Relaxed surfaces of CsPd4As2 (Cmmm)

Miller indices refer to the conventional cell with roughly a = 4.1 Å, b = 18.9 Å, c = 3.9 Å. A slab's termination, or an adsorbate's site, needn't be the most stable one. Unless it was free, the lattice is the bulk crystal's, which may come from another functional.

A (010) slab (4 As, 2 Cs and 8 Pd atoms), relaxed in r2SCAN:
14
Lattice="5.728 0 0 0.2228 5.7237 0 0 0 25.8087" pbc="T T F"
Cs 0.003 0.003 8.522
As 5.835 2.865 10.538
As 3.09 5.719 10.538
Pd 1.481 1.425 11.927
Pd 4.339 1.443 11.871
Pd 1.611 4.28 11.871
Pd 4.469 4.298 11.943
Pd 2.852 0.013 13.938
Pd 0.124 2.85 13.938
Pd 2.982 2.868 13.881
Pd 5.945 5.718 13.865
As 4.356 1.427 15.27
As 1.596 4.297 15.27
Cs 4.46 4.29 17.286

A (010) slab with H added as an adsorbate (8 As, 4 Cs, 1 H and 16 Pd atoms), relaxed in r2SCAN with the first 14 atoms held:
29
Lattice="-5.5052 5.7237 0 -5.9508 -5.7237 0 0 0 25.8087" pbc="T T F"
Cs -5.948 -5.721 7.272
Cs -5.725 0.003 7.272
As -5.844 -2.858 9.288
As -8.589 -0.004 9.288
As -2.861 -0.004 9.288
As -5.621 2.865 9.288
Pd -4.34 -1.444 10.621
Pd -7.117 1.443 10.621
Pd -1.389 1.443 10.621
Pd -4.117 4.28 10.621
Pd -4.469 -4.299 10.677
Pd -7.21 -1.425 10.693
Pd -1.482 -1.425 10.693
Pd -4.247 1.425 10.677
Pd -8.656 -2.816 12.636
Pd -5.753 -0.024 12.6
Pd -0.036 -0.035 12.638
Pd -5.787 -2.913 12.737
Pd -2.947 -2.835 12.683
Pd -2.894 0.039 12.68
Pd -8.641 0.055 12.737
Pd -5.579 2.83 12.68
H -4.228 -4.067 12.77
As -4.359 -1.351 14.048
As -7.025 1.421 14.048
As -1.415 1.417 14.042
As -4.144 4.255 14.042
Cs -7.233 -1.448 16.06
Cs -1.49 -1.433 16.065

A (010) slab with CO added as an adsorbate (8 As, 1 C, 4 Cs, 1 O and 16 Pd atoms), relaxed in r2SCAN with the first 14 atoms held:
30
Lattice="-5.5052 5.7237 0 -5.9508 -5.7237 0 0 0 25.8087" pbc="T T F"
Cs -5.948 -5.721 7.272
Cs -5.725 0.003 7.272
As -5.844 -2.858 9.288
As -8.589 -0.004 9.288
As -2.861 -0.004 9.288
As -5.621 2.865 9.288
Pd -4.34 -1.444 10.621
Pd -7.117 1.443 10.621
Pd -1.389 1.443 10.621
Pd -4.117 4.28 10.621
Pd -4.469 -4.299 10.677
Pd -7.21 -1.425 10.693
Pd -1.482 -1.425 10.693
Pd -4.247 1.425 10.677
Pd -8.697 -2.856 12.614
Pd -2.971 -2.858 12.638
Pd -5.733 -0.005 12.628
Pd -0.004 -0.004 12.611
Pd -5.827 -2.869 12.688
Pd -8.598 0.013 12.688
Pd -2.877 0.009 12.688
Pd -5.608 2.848 12.688
As -4.347 -1.433 14.028
As -7.106 1.435 14.028
As -1.38 1.434 14.005
As -4.125 4.289 14.005
Cs -7.214 -1.429 16.057
Cs -1.432 -1.377 16.085
C -3.791 -3.646 16.54
O -4.609 -4.433 16.646

A (010) slab with CO added as an adsorbate (8 As, 1 C, 4 Cs, 1 O and 16 Pd atoms), relaxed in r2SCAN with the first 14 atoms held:
30
Lattice="-5.5052 5.7237 0 -5.9508 -5.7237 0 0 0 25.8087" pbc="T T F"
Cs -5.948 -5.721 7.272
Cs -5.725 0.003 7.272
As -5.844 -2.858 9.288
As -8.589 -0.004 9.288
As -2.861 -0.004 9.288
As -5.621 2.865 9.288
Pd -4.34 -1.444 10.621
Pd -7.117 1.443 10.621
Pd -1.389 1.443 10.621
Pd -4.117 4.28 10.621
Pd -4.469 -4.299 10.677
Pd -7.21 -1.425 10.693
Pd -1.482 -1.425 10.693
Pd -4.247 1.425 10.677
Pd -5.808 -0.077 12.514
Pd -8.597 -2.76 12.626
Pd -0.062 -0.06 12.622
Pd -2.905 0.075 12.622
Pd -5.543 2.818 12.622
Pd -5.621 -3.011 12.905
Pd -2.875 -2.765 12.901
Pd -8.732 0.224 12.905
As -1.479 1.398 14.036
As -4.166 4.191 14.036
C -4.134 -3.976 14.064
As -4.396 -1.081 14.109
As -6.756 1.373 14.109
O -4.21 -4.05 15.261
Cs -7.277 -1.489 16.102
Cs -1.546 -1.487 16.091

A (010) slab with CO added as an adsorbate (8 As, 1 C, 4 Cs, 1 O and 16 Pd atoms), relaxed in r2SCAN with the first 14 atoms held:
30
Lattice="-5.5052 5.7237 0 -5.9508 -5.7237 0 0 0 25.8087" pbc="T T F"
Cs -5.948 -5.721 7.272
Cs -5.725 0.003 7.272
As -5.844 -2.858 9.288
As -8.589 -0.004 9.288
As -2.861 -0.004 9.288
As -5.621 2.865 9.288
Pd -4.34 -1.444 10.621
Pd -7.117 1.443 10.621
Pd -1.389 1.443 10.621
Pd -4.117 4.28 10.621
Pd -4.469 -4.299 10.677
Pd -7.21 -1.425 10.693
Pd -1.482 -1.425 10.693
Pd -4.247 1.425 10.677
Pd -8.65 -2.821 12.54
Pd -2.993 -2.872 12.614
Pd -5.763 -0.022 12.605
Pd -5.627 2.86 12.624
Pd -5.805 -2.889 12.677
Pd -2.838 -0.012 12.682
Pd -11.394 -0.026 12.767
Pd -8.65 0.012 12.803
As -7.372 -4.221 14.009
As -4.359 -1.41 14.005
As -7.048 1.5 14.016
C -10.113 -0.253 14.358
As -4.091 3.403 14.39
O -10.086 0.389 15.399
Cs -7.217 -1.265 16.098
Cs -1.452 -1.283 16.077
